Relaxed crystal structures

Sc7WB24O48 (P1), relaxed in r2SCAN:
{"group": "P1", "cell": {"a": 10.203, "b": 10.167, "c": 10.955, "alpha": 110.04, "beta": 104.96, "gamma": 110.54}, "sites": [["W", "1a", 0.0141, 1.0135, 1.0007], ["Sc", "1a", 0.5142, 0.0138, 0.5006], ["Sc", "1a", 0.2574, 0.5137, 0.2498], ["Sc", "1a", 0.7551, 0.5093, 0.7469], ["Sc", "1a", 0.2628, 0.0075, 0.7467], ["Sc", "1a", 0.7608, 0.009, 0.2501], ["Sc", "1a", 0.5081, 0.5085, 0.0012], ["Sc", "1a", 0.0085, 0.5099, 0.5016], ["B", "1a", 0.6921, 0.4338, 0.2454], ["B", "1a", 0.6888, 0.4661, 0.4827], ["B", "1a", 0.5103, 0.2067, -0.0032], ["B", "1a", 0.1923, 0.4338, 0.7463], ["B", "1a", 0.1904, 0.4675, 0.9843], ["B", "1a", 1.0111, 0.2077, 0.4976], ["B", "1a", 0.9441, 0.9446, 0.499], ["B", "1a", 0.9642, 1.0077, 0.7464], ["B", "1a", 0.7333, 0.7053, 0.2634], ["B", "1a", 0.4449, 0.9451, 0], ["B", "1a", 0.4607, 1.0095, 0.248], ["B", "1a", 0.2358, 0.7053, 0.7637], ["B", "1a", 0.9393, 0.4505, 0.0031], ["B", "1a", 0.9585, 0.5121, 0.2513], ["B", "1a", 0.7349, 0.2084, 0.7659], ["B", "1a", 0.4384, 0.4507, 0.5047], ["B", "1a", 0.4589, 0.5115, 0.7525], ["B", "1a", 0.2295, 0.2125, 0.2696], ["B", "1a", 0.1945, 0.9372, 0.2437], ["B", "1a", 0.1951, 0.965, 0.4816], ["B", "1a", 1.0044, 0.7103, -0.0074], ["B", "1a", 0.699, 0.9369, 0.7461], ["B", "1a", 0.7006, 0.968, 0.9877], ["B", "1a", 0.5104, 0.7108, 0.498], ["O", "1a", 0.5964, 0.4684, 0.5569], ["O", "1a", 0.4346, 0.0395, 0.9236], ["O", "1a", 0.6283, 0.2801, 0.1256], ["O", "1a", 0.6253, 0.425, 0.344], ["O", "1a", 0.1755, 0.2698, 0.1813], ["O", "1a", 0.6, 0.028, 0.3302], ["O", "1a", 0.0996, 0.4748, 0.0596], ["O", "1a", 0.9344, 0.0403, 0.424], ["O", "1a", 0.1295, 0.2805, 0.6261], ["O", "1a", 0.1261, 0.4239, 0.845], ["O", "1a", 0.6827, 0.2659, 0.6775], ["O", "1a", 0.1015, 0.021, 0.8271], ["O", "1a", 0.8696, 1.0016, 0.8181], ["O", "1a", 0.6587, 0.5386, 0.1903], ["O", "1a", 0.8364, 0.7801, 0.4001], ["O", "1a", 0.9099, 1.0001, 0.6188], ["O", "1a", 0.4482, 0.7717, 0.4191], ["O", "1a", 0.8348, 0.5035, 0.5702], ["O", "1a", 0.3642, 1.0016, 0.3186], ["O", "1a", 0.1582, 0.5385, 0.6914], ["O", "1a", 0.3396, 0.7801, 0.9001], ["O", "1a", 0.4076, 0.9982, 0.1184], ["O", "1a", 0.9352, 0.7643, 0.9091], ["O", "1a", 0.3358, 0.5035, 0.0718], ["O", "1a", 0.8616, 0.4986, 0.3212], ["O", "1a", 0.6639, 0.0418, 0.692], ["O", "1a", 0.8335, 0.2847, 0.9044], ["O", "1a", 0.9049, 0.5052, 0.1233], ["O", "1a", 0.4454, 0.2666, 0.9184], ["O", "1a", 0.8453, 0.0053, 0.0801], ["O", "1a", 0.3619, 0.4991, 0.8223], ["O", "1a", 0.16, 0.0466, 0.1949], ["O", "1a", 0.3282, 0.2863, 0.4073], ["O", "1a", 0.4076, 0.5091, 0.6264], ["O", "1a", 0.9461, 0.2684, 0.4203], ["O", "1a", 0.3416, 0.005, 0.5701], ["O", "1a", 0.1028, 0.9659, 0.5556], ["O", "1a", 0.9263, 0.5433, 0.9254], ["O", "1a", 0.1275, 0.7872, 0.1185], ["O", "1a", 0.1303, 0.9228, 0.3427], ["O", "1a", 0.6806, 0.7644, 0.1774], ["O", "1a", 0.0987, 0.5314, 0.3319], ["O", "1a", 0.6052, 0.9691, 0.0586], ["O", "1a", 0.4279, 0.5437, 0.4274], ["O", "1a", 0.6315, 0.783, 0.6249], ["O", "1a", 0.6401, 0.9289, 0.8494], ["O", "1a", 0.1847, 0.7642, 0.6765], ["O", "1a", 0.5968, 0.5255, 0.831]]}

Sc7NbB24O48 (P1), relaxed in r2SCAN:
{"group": "P1", "cell": {"a": 10.198, "b": 10.186, "c": 10.954, "alpha": 109.88, "beta": 104.71, "gamma": 110.97}, "sites": [["Nb", "1a", 0.009, 1.0068, 1.0013], ["Sc", "1a", 0.5077, 0.009, 0.5], ["Sc", "1a", 0.2597, 0.5114, 0.2527], ["Sc", "1a", 0.759, 0.5074, 0.75], ["Sc", "1a", 0.2588, 0.0115, 0.7533], ["Sc", "1a", 0.7599, 0.0134, 0.2547], ["Sc", "1a", 0.5082, 0.5104, 0], ["Sc", "1a", 0.0088, 0.5107, 0.4996], ["B", "1a", 0.6889, 0.448, 0.2537], ["B", "1a", 0.7098, 0.5122, 0.5019], ["B", "1a", 0.4814, 0.2083, 0.017], ["B", "1a", 0.1899, 0.448, 0.7539], ["B", "1a", 0.2085, 0.5097, 1.0014], ["B", "1a", 0.9838, 0.2087, 0.517], ["B", "1a", 0.9431, 0.9363, 0.4967], ["B", "1a", 0.936, 0.962, 0.7318], ["B", "1a", 0.7591, 0.7101, 0.2488], ["B", "1a", 0.4434, 0.9371, -0.0021], ["B", "1a", 0.44, 0.9657, 0.2349], ["B", "1a", 0.2591, 0.7101, 0.75], ["B", "1a", 0.9419, 0.4323, -0.0036], ["B", "1a", 0.9402, 0.4659, 0.2348], ["B", "1a", 0.7581, 0.2056, 0.7483], ["B", "1a", 0.4452, 0.4384, 0.4995], ["B", "1a", 0.4423, 0.4686, 0.7364], ["B", "1a", 0.2632, 0.2128, 0.2538], ["B", "1a", 0.1882, 0.9446, 0.253], ["B", "1a", 0.2087, 1.0092, 0.5018], ["B", "1a", 0.9807, 0.7024, 0.0118], ["B", "1a", 0.685, 0.9436, 0.7531], ["B", "1a", 0.7109, 1.0154, 1.0046], ["B", "1a", 0.4784, 0.7064, 0.5168], ["O", "1a", 0.6155, 0.5061, 0.5751], ["O", "1a", 0.4097, 0.0417, 0.943], ["O", "1a", 0.5801, 0.2832, 0.1548], ["O", "1a", 0.655, 0.5035, 0.3737], ["O", "1a", 0.1999, 0.2743, 0.1776], ["O", "1a", 0.5864, 0.0048, 0.3232], ["O", "1a", 0.1121, 0.4994, 0.0723], ["O", "1a", 0.9112, 0.0421, 0.4424], ["O", "1a", 0.0835, 0.2829, 0.6544], ["O", "1a", 0.1541, 0.501, 0.8731], ["O", "1a", 0.6953, 0.2657, 0.669], ["O", "1a", 0.0828, 0.0013, 0.8209], ["O", "1a", 0.8413, 0.9576, 0.8033], ["O", "1a", 0.6793, 0.5428, 0.1773], ["O", "1a", 0.8787, 0.7831, 0.3764], ["O", "1a", 0.8755, 0.9257, 0.5945], ["O", "1a", 0.4301, 0.7658, 0.4292], ["O", "1a", 0.8478, 0.5258, 0.5796], ["O", "1a", 0.3462, 0.9641, 0.3079], ["O", "1a", 0.1793, 0.543, 0.6782], ["O", "1a", 0.3787, 0.7837, 0.8779], ["O", "1a", 0.3774, 0.927, 0.097], ["O", "1a", 0.9307, 0.7565, 0.919], ["O", "1a", 0.3483, 0.5281, 0.0812], ["O", "1a", 0.8479, 0.469, 0.3091], ["O", "1a", 0.6771, 0.0384, 0.6768], ["O", "1a", 0.8776, 0.2788, 0.876], ["O", "1a", 0.8761, 0.4221, 0.0956], ["O", "1a", 0.4299, 0.2667, 0.9297], ["O", "1a", 0.8529, 0.0388, 0.0869], ["O", "1a", 0.3499, 0.4714, 0.8106], ["O", "1a", 0.1831, 0.0446, 0.1809], ["O", "1a", 0.3824, 0.2838, 0.3811], ["O", "1a", 0.379, 0.4285, 0.5982], ["O", "1a", 0.932, 0.2677, 0.4305], ["O", "1a", 0.3483, 0.0274, 0.5818], ["O", "1a", 0.113, 1.0012, 0.5734], ["O", "1a", 0.9075, 0.5363, 0.9411], ["O", "1a", 0.0778, 0.7814, 0.1505], ["O", "1a", 0.1533, 0.9978, 0.3725], ["O", "1a", 0.6964, 0.7711, 0.1707], ["O", "1a", 0.0867, 0.5057, 0.3233], ["O", "1a", 0.6139, 1.0032, 0.0747], ["O", "1a", 0.4093, 0.5404, 0.4422], ["O", "1a", 0.5714, 0.7802, 0.6562], ["O", "1a", 0.6563, 1.0039, 0.8756], ["O", "1a", 0.1957, 0.7705, 0.6715], ["O", "1a", 0.5876, 0.5042, 0.8232]]}

PtSc7B24O48 (P1), relaxed in r2SCAN:
{"group": "P1", "cell": {"a": 10.2, "b": 10.128, "c": 10.987, "alpha": 109.88, "beta": 105.46, "gamma": 110.16}, "sites": [["Pt", "1a", 0.0133, 1.0102, 1.0073], ["Sc", "1a", 0.5167, 0.0158, 0.5021], ["Sc", "1a", 0.2608, 0.5186, 0.2506], ["Sc", "1a", 0.7527, 0.5058, 0.7437], ["Sc", "1a", 0.2675, 0.0099, 0.7427], ["Sc", "1a", 0.7578, 0.0105, 0.2512], ["Sc", "1a", 0.5103, 0.5099, 0.0006], ["Sc", "1a", 0.0095, 0.5121, 0.5016], ["B", "1a", 0.6935, 0.4336, 0.2444], ["B", "1a", 0.6889, 0.4646, 0.4812], ["B", "1a", 0.5126, 0.2074, -0.004], ["B", "1a", 0.1928, 0.4346, 0.7463], ["B", "1a", 0.1941, 0.4713, 0.9854], ["B", "1a", 1.0091, 0.2085, 0.4991], ["B", "1a", 0.9418, 0.9441, 0.4998], ["B", "1a", 0.9726, 1.0086, 0.748], ["B", "1a", 0.7327, 0.7054, 0.2634], ["B", "1a", 0.4391, 0.9451, 0], ["B", "1a", 0.4585, 1.0128, 0.2489], ["B", "1a", 0.2325, 0.7057, 0.7625], ["B", "1a", 0.9428, 0.4534, 0.0035], ["B", "1a", 0.9603, 0.513, 0.2499], ["B", "1a", 0.741, 0.2082, 0.7675], ["B", "1a", 0.4375, 0.4492, 0.5027], ["B", "1a", 0.4588, 0.511, 0.7507], ["B", "1a", 0.2258, 0.2143, 0.2662], ["B", "1a", 0.1928, 0.9363, 0.2429], ["B", "1a", 0.1924, 0.9649, 0.4782], ["B", "1a", 1.0039, 0.7125, -0.0073], ["B", "1a", 0.7061, 0.9363, 0.7511], ["B", "1a", 0.6977, 0.9698, 0.9916], ["B", "1a", 0.5153, 0.7127, 0.5016], ["O", "1a", 0.5934, 0.4611, 0.5525], ["O", "1a", 0.4339, 0.0402, 0.9237], ["O", "1a", 0.6299, 0.2794, 0.1257], ["O", "1a", 0.6273, 0.4252, 0.343], ["O", "1a", 0.1715, 0.2699, 0.1766], ["O", "1a", 0.5979, 0.0314, 0.3323], ["O", "1a", 0.1049, 0.4827, 0.0614], ["O", "1a", 0.9302, 0.041, 0.4261], ["O", "1a", 0.1292, 0.2805, 0.627], ["O", "1a", 0.1288, 0.4263, 0.846], ["O", "1a", 0.6848, 0.2645, 0.6784], ["O", "1a", 0.1148, 0.029, 0.8181], ["O", "1a", 0.8807, 0.9977, 0.8236], ["O", "1a", 0.6596, 0.5385, 0.1894], ["O", "1a", 0.8347, 0.7794, 0.4003], ["O", "1a", 0.9074, 0.9971, 0.6195], ["O", "1a", 0.4539, 0.7754, 0.4231], ["O", "1a", 0.8355, 0.505, 0.571], ["O", "1a", 0.3619, 1.0034, 0.3189], ["O", "1a", 0.1575, 0.5387, 0.6907], ["O", "1a", 0.3289, 0.7809, 0.9014], ["O", "1a", 0.4052, 1.0026, 0.1198], ["O", "1a", 0.9325, 0.767, 0.9102], ["O", "1a", 0.3395, 0.5064, 0.0731], ["O", "1a", 0.8636, 0.4987, 0.3194], ["O", "1a", 0.6727, 0.0421, 0.6952], ["O", "1a", 0.8414, 0.2872, 0.9054], ["O", "1a", 0.9061, 0.506, 0.1217], ["O", "1a", 0.453, 0.2701, 0.9169], ["O", "1a", 0.8404, 0.0147, 0.092], ["O", "1a", 0.3633, 0.5008, 0.8212], ["O", "1a", 0.1569, 0.0479, 0.1931], ["O", "1a", 0.3237, 0.2862, 0.4033], ["O", "1a", 0.4067, 0.5069, 0.6238], ["O", "1a", 0.9452, 0.2707, 0.4222], ["O", "1a", 0.3407, 0.0056, 0.5652], ["O", "1a", 0.1016, 0.9654, 0.5522], ["O", "1a", 0.9264, 0.5457, 0.9242], ["O", "1a", 0.1278, 0.7888, 0.1175], ["O", "1a", 0.1264, 0.9221, 0.3389], ["O", "1a", 0.6797, 0.7649, 0.1774], ["O", "1a", 0.1018, 0.534, 0.3307], ["O", "1a", 0.5961, 0.9619, 0.0556], ["O", "1a", 0.4307, 0.5453, 0.428], ["O", "1a", 0.6353, 0.7818, 0.6294], ["O", "1a", 0.6462, 0.9311, 0.8532], ["O", "1a", 0.1857, 0.7635, 0.672], ["O", "1a", 0.5974, 0.5249, 0.8287]]}
